Relaxed crystal structures

FeNbO4 (P2/c), relaxed in PBE:
{"group": "P2/c", "cell": {"a": 4.681, "b": 5.702, "c": 5.014, "beta": 90.33}, "sites": [["Fe", "2e", 0, 0.176, 0.25], ["Nb", "2f", 0.5, 0.6859, 0.25], ["O", "4g", 0.2309, 0.1174, 0.9193], ["O", "4g", 0.275, 0.3856, 0.4228]]}

CsFeO2 (I-42d), relaxed in PBE:
{"group": "I-42d", "cell": {"a": 5.971, "c": 8.399}, "sites": [["Fe", "4a", 0, 0, 0], ["Cs", "4b", 0, 0, 0.5], ["O", "8d", 0.063, 0.25, 0.125]]}

BaFe2O4 (P6322), relaxed in PBE:
{"group": "P6_322", "cell": {"a": 5.398, "c": 9.014}, "sites": [["Ba", "2b", 0, 0, 0.25], ["Fe", "4f", "1/3", "2/3", 0.0471], ["O", "2c", "1/3", "2/3", 0.25], ["O", "6g", 0.3308, 0, 0]]}

LaFe2O3N (P6322), relaxed in PBE:
{"group": "P6_322", "cell": {"a": 5.26, "c": 8.292}, "sites": [["La", "2b", 0, 0, 0.25], ["Fe", "4f", "1/3", "2/3", 0.0414], ["N", "2c", "1/3", "2/3", 0.25], ["O", "6g", 0.295, 0, 0]]}

BaFe2O4 (C2), relaxed in PBE:
{"group": "C2", "cell": {"a": 9.518, "b": 5.333, "c": 9.023, "beta": 93.34}, "sites": [["Ba", "4c", 0.0152, 0, 0.7399], ["Fe", "4c", 0.3364, -0.0315, 0.9485], ["Fe", "4c", 0.3338, 0.0253, 0.5537], ["O", "4c", 0.3414, 0.0879, 0.7556], ["O", "2a", 0, 0.2876, 0], ["O", "4c", 0.1872, 0.7448, 0.9329], ["O", "2b", 0, 0.673, 0.5], ["O", "4c", 0.1693, 0.182, 0.4806]]}

BaFe2O4 (I-4), relaxed in PBE:
{"group": "I-4", "cell": {"a": 5.561, "c": 7.901}, "sites": [["Fe", "2a", 0, 0, 0], ["Fe", "2c", 0, 0.5, 0.25], ["Ba", "2b", 0, 0, 0.5], ["O", "8g", 0.1299, 0.2476, 0.1288]]}

CsFeO2 (Cmce), relaxed in PBE:
{"group": "Cmce", "cell": {"a": 6.101, "b": 12.73, "c": 8.332}, "sites": [["Cs", "8f", 0, 0.3404, 0.0603], ["Fe", "8f", 0, 0.0395, 0.1367], ["O", "8f", 0, 0.1037, 0.9313], ["O", "8e", 0.25, 0.0715, 0.25]]}

BaFe2O4 (P-31m), relaxed in PBE:
{"group": "P-31m", "cell": {"a": 5.463, "c": 8.558}, "sites": [["Ba", "1a", 0, 0, 0], ["Ba", "1b", 0, 0, 0.5], ["Fe", "4h", "1/3", "2/3", 0.2853], ["O", "2d", "1/3", "2/3", 0.5], ["O", "6k", 0.3474, 0, 0.2233]]}

CsFeO2 (P41212), relaxed in PBE:
{"group": "P4_12_12", "cell": {"a": 6.047, "c": 8.28}, "sites": [["Fe", "4a", 0.2749, 0.2749, 0], ["Cs", "4a", 0.7155, 0.7155, 0], ["O", "8b", 0.2485, 0.0527, 0.1545]]}
